Relaxed structures from a DFT study of an α-In2Se3-type monolayer of In2Se3; at -4% biaxial strain

They can include metastable forms, forms that only their symmetry keeps from distorting, and reference structures, such as a clean host or a free molecule. Many lattices were held, and may come from another functional.

A free-standing sheet (2 In and 3 Se atoms), relaxed in r2SCAN+rVV10:
5
Lattice="3.3514 -1.9349 0 3.3514 1.9349 0 0 0 21" pbc="T T F"
Se 5.362 0 7.244
In 0.894 0 8.619
Se 3.128 0 10.5
In 5.362 0 12.381
Se 0.894 0 13.756

A free-standing sheet (2 In and 3 Se atoms), relaxed in r2SCAN+rVV10:
5
Lattice="3.3514 -1.9349 0 3.3514 1.9349 0 0 0 21" pbc="T T F"
Se 0.001 0 7.028
In 2.235 0 8.362
Se 2.234 -0.001 10.864
In 4.468 0 12.598
Se 3.35 -1.934 13.984

A free-standing sheet (2 In and 3 Se atoms), relaxed in r2SCAN+rVV10:
5
Lattice="3.3514 -1.9349 0 3.3514 1.9349 0 0 0 21" pbc="T T F"
Se 5.424 0 7.212
In 0.939 0 8.581
Se 2.822 0 10.501
In 5.477 0 12.415
Se 0.977 0 13.791

A free-standing sheet (2 In and 3 Se atoms), relaxed in r2SCAN+rVV10:
5
Lattice="3.3514 -1.9349 0 3.3514 1.9349 0 0 0 21" pbc="T T F"
Se 2.681 0 7.023
In 4.915 0 8.356
Se 4.915 0 10.858
In 2.681 0 12.592
Se 0.447 0 13.977

A free-standing sheet (2 In and 3 Se atoms), relaxed in r2SCAN+rVV10:
5
Lattice="3.3514 -1.9349 0 3.3514 1.9349 0 0 0 21" pbc="T T F"
Se 5.415 -0.055 7.21
In 0.941 -0.083 8.583
Se 2.857 0.156 10.5
In 5.458 0.001 12.417
Se 0.968 -0.018 13.79

A free-standing sheet (2 In and 3 Se atoms), relaxed in r2SCAN+rVV10 while held at one point of the path of reversal:
5
Lattice="3.3514 -1.9349 0 3.3514 1.9349 0 0 0 21" pbc="T T F"
Se 5.41 -0.069 7.214
In 0.947 -0.099 8.589
Se 2.921 0.223 10.505
In 5.417 -0.019 12.422
Se 0.944 -0.037 13.792

A free-standing sheet (2 In and 3 Se atoms), relaxed in r2SCAN+rVV10 while held at one point of the path of reversal:
5
Lattice="3.3514 -1.9349 0 3.3514 1.9349 0 0 0 21" pbc="T T F"
Se 5.357 -0.059 7.218
In 0.88 -0.04 8.59
Se 3.35 0.192 10.5
In 5.264 -0.062 12.421
Se 0.79 -0.031 13.794

A free-standing sheet (2 In and 3 Se atoms), relaxed in r2SCAN+rVV10:
5
Lattice="3.3514 -1.9349 0 3.3514 1.9349 0 0 0 21" pbc="T T F"
Se 4.915 0.774 7.022
In 3.798 -1.161 8.408
Se 2.681 0.774 10.142
In 2.681 0.774 12.644
Se 4.915 0.774 13.978

A free-standing sheet (2 In and 3 Se atoms), relaxed in r2SCAN:
5
Lattice="3.3696 -1.9454 0 3.3696 1.9454 0 0 0 21" pbc="T T F"
Se 5.391 0 7.25
In 0.899 0 8.615
Se 3.145 0 10.5
In 5.391 0 12.385
Se 0.899 0 13.75

A free-standing sheet (2 In and 3 Se atoms), relaxed in r2SCAN:
5
Lattice="3.3696 -1.9454 0 3.3696 1.9454 0 0 0 21" pbc="T T F"
Se 0 0 7.036
In 2.247 0 8.359
Se 2.247 -0.001 10.865
In 4.493 0 12.599
Se 3.369 -1.945 13.977

A free-standing sheet (2 In and 3 Se atoms), relaxed in r2SCAN:
5
Lattice="3.3696 -1.9454 0 3.3696 1.9454 0 0 0 21" pbc="T T F"
Se 5.471 0 7.209
In 0.96 0 8.567
Se 2.807 0 10.505
In 5.508 0 12.426
Se 0.979 0 13.793

A free-standing sheet (2 In and 3 Se atoms), relaxed in r2SCAN:
5
Lattice="3.3696 -1.9454 0 3.3696 1.9454 0 0 0 21" pbc="T T F"
Se 2.696 0 7.03
In 4.942 0 8.353
Se 4.942 0 10.859
In 2.696 0 12.593
Se 0.449 0 13.97

A free-standing sheet (2 In and 3 Se atoms), relaxed in r2SCAN:
5
Lattice="3.3696 -1.9454 0 3.3696 1.9454 0 0 0 21" pbc="T T F"
Se 5.452 -0.056 7.208
In 0.952 -0.089 8.571
Se 2.847 0.172 10.5
In 5.495 -0.002 12.429
Se 0.978 -0.025 13.792

A free-standing sheet (2 In and 3 Se atoms), relaxed in r2SCAN while held at one point of the path of reversal:
5
Lattice="3.3696 -1.9454 0 3.3696 1.9454 0 0 0 21" pbc="T T F"
Se 5.451 -0.061 7.212
In 0.952 -0.095 8.576
Se 2.847 0.178 10.504
In 5.496 0 12.434
Se 0.979 -0.023 13.797

A free-standing sheet (2 In and 3 Se atoms), relaxed in r2SCAN while held at one point of the path of reversal:
5
Lattice="3.3696 -1.9454 0 3.3696 1.9454 0 0 0 21" pbc="T T F"
Se 5.382 -0.072 7.216
In 0.878 -0.05 8.576
Se 3.394 0.214 10.502
In 5.285 -0.064 12.433
Se 0.785 -0.027 13.797

A free-standing sheet (2 In and 3 Se atoms), relaxed in r2SCAN:
5
Lattice="3.3696 -1.9454 0 3.3696 1.9454 0 0 0 21" pbc="T T F"
Se 4.942 0.778 7.029
In 3.819 -1.167 8.407
Se 2.696 0.778 10.141
In 2.696 0.778 12.647
Se 4.942 0.778 13.971

A free-standing sheet (2 In and 3 Se atoms), relaxed in PBEsol:
5
Lattice="3.3452 -1.9314 0 3.3452 1.9314 0 0 0 21" pbc="T T F"
Se 5.352 0 7.251
In 0.892 0 8.632
Se 3.122 0 10.5
In 5.352 0 12.368
Se 0.892 0 13.749

A free-standing sheet (2 In and 3 Se atoms), relaxed in PBEsol:
5
Lattice="3.3452 -1.9314 0 3.3452 1.9314 0 0 0 21" pbc="T T F"
Se 0 0 7.029
In 2.231 0 8.372
Se 2.23 -0.001 10.88
In 4.46 0 12.59
Se 3.344 -1.931 13.983

A free-standing sheet (2 In and 3 Se atoms), relaxed in PBEsol:
5
Lattice="3.3452 -1.9314 0 3.3452 1.9314 0 0 0 21" pbc="T T F"
Se 5.408 0 7.222
In 0.931 0 8.599
Se 2.83 0 10.499
In 5.466 0 12.399
Se 0.977 0 13.781

A free-standing sheet (2 In and 3 Se atoms), relaxed in PBEsol:
5
Lattice="3.3452 -1.9314 0 3.3452 1.9314 0 0 0 21" pbc="T T F"
Se 2.676 0 7.024
In 4.906 0 8.366
Se 4.906 0 10.873
In 2.676 0 12.584
Se 0.446 0 13.976

A free-standing sheet (2 In and 3 Se atoms), relaxed in PBEsol:
5
Lattice="3.3452 -1.9314 0 3.3452 1.9314 0 0 0 21" pbc="T T F"
Se 5.404 -0.054 7.22
In 0.936 -0.08 8.599
Se 2.863 0.15 10.5
In 5.443 0.002 12.401
Se 0.965 -0.018 13.78

A free-standing sheet (2 In and 3 Se atoms), relaxed in PBEsol while held at one point of the path of reversal:
5
Lattice="3.3452 -1.9314 0 3.3452 1.9314 0 0 0 21" pbc="T T F"
Se 5.398 -0.067 7.224
In 0.943 -0.095 8.605
Se 2.928 0.217 10.505
In 5.403 -0.018 12.406
Se 0.94 -0.037 13.782

A free-standing sheet (2 In and 3 Se atoms), relaxed in PBEsol while held at one point of the path of reversal:
5
Lattice="3.3452 -1.9314 0 3.3452 1.9314 0 0 0 21" pbc="T T F"
Se 5.347 -0.056 7.228
In 0.878 -0.037 8.606
Se 3.335 0.18 10.5
In 5.259 -0.058 12.405
Se 0.791 -0.029 13.784

A free-standing sheet (2 In and 3 Se atoms), relaxed in PBEsol:
5
Lattice="3.3452 -1.9314 0 3.3452 1.9314 0 0 0 21" pbc="T T F"
Se 4.906 0.773 7.023
In 3.791 -1.159 8.416
Se 2.676 0.773 10.127
In 2.676 0.773 12.634
Se 4.906 0.773 13.977

A free-standing sheet (2 In and 3 Se atoms), relaxed in LDA:
5
Lattice="3.3125 -1.9125 0 3.3125 1.9125 0 0 0 21" pbc="T T F"
Se 5.3 0 7.27
In 0.883 0 8.648
Se 3.092 0 10.5
In 5.3 0 12.352
Se 0.883 0 13.73

A free-standing sheet (2 In and 3 Se atoms), relaxed in LDA:
5
Lattice="3.3125 -1.9125 0 3.3125 1.9125 0 0 0 21" pbc="T T F"
Se 0.002 0 7.049
In 2.21 0 8.386
Se 2.208 -0.001 10.876
In 4.415 0 12.574
Se 6.623 0.001 13.963

A free-standing sheet (2 In and 3 Se atoms), relaxed in LDA:
5
Lattice="3.3125 -1.9125 0 3.3125 1.9125 0 0 0 21" pbc="T T F"
Se 5.349 0 7.245
In 0.917 0 8.619
Se 2.821 0 10.498
In 5.406 0 12.38
Se 0.964 0 13.758

A free-standing sheet (2 In and 3 Se atoms), relaxed in LDA:
5
Lattice="3.3125 -1.9125 0 3.3125 1.9125 0 0 0 21" pbc="T T F"
Se 2.65 0 7.044
In 4.858 0 8.38
Se 4.858 0 10.87
In 2.65 0 12.568
Se 0.442 0 13.956

A free-standing sheet (2 In and 3 Se atoms), relaxed in LDA:
5
Lattice="3.3125 -1.9125 0 3.3125 1.9125 0 0 0 21" pbc="T T F"
Se 5.348 -0.049 7.243
In 0.925 -0.071 8.618
Se 2.853 0.138 10.5
In 5.382 -0.001 12.382
Se 0.95 -0.017 13.757

A free-standing sheet (2 In and 3 Se atoms), relaxed in LDA while held at one point of the path of reversal:
5
Lattice="3.3125 -1.9125 0 3.3125 1.9125 0 0 0 21" pbc="T T F"
Se 5.341 -0.063 7.248
In 0.931 -0.087 8.625
Se 2.92 0.205 10.506
In 5.341 -0.02 12.385
Se 0.925 -0.036 13.759

A free-standing sheet (2 In and 3 Se atoms), relaxed in LDA while held at one point of the path of reversal:
5
Lattice="3.3125 -1.9125 0 3.3125 1.9125 0 0 0 21" pbc="T T F"
Se 5.294 -0.051 7.251
In 0.87 -0.034 8.626
Se 3.288 0.165 10.5
In 5.215 -0.052 12.385
Se 0.791 -0.027 13.76

A free-standing sheet (2 In and 3 Se atoms), relaxed in LDA:
5
Lattice="3.3125 -1.9125 0 3.3125 1.9125 0 0 0 21" pbc="T T F"
Se 4.858 0.765 7.043
In 3.754 -1.147 8.432
Se 2.65 0.765 10.13
In 2.65 0.765 12.62
Se 4.858 0.765 13.957
